Relaxed crystal structures

Zr3AuS (Cmcm), relaxed in r2SCAN:
{"group": "Cmcm", "cell": {"a": 3.694, "b": 11.449, "c": 9.533}, "sites": [["Zr", "4c", 0, 0.0609, 0.25], ["Zr", "8f", 0, 0.3589, 0.0601], ["Au", "4c", 0, 0.7494, 0.25], ["S", "4a", 0, 0, 0]]}

Zr8O3N (P2/m), relaxed in r2SCAN:
{"group": "P2/m", "cell": {"a": 5.177, "b": 6.473, "c": 5.702, "beta": 89.79}, "sites": [["Zr", "2m", 0.2467, 0, 0.3305], ["Zr", "2n", 0.2452, 0.5, 0.334], ["Zr", "4o", 0.7509, 0.2474, 0.1628], ["N", "1a", 0, 0, 0], ["O", "1b", 0, 0.5, 0], ["O", "2l", 0.5, 0.2522, 0.5]]}
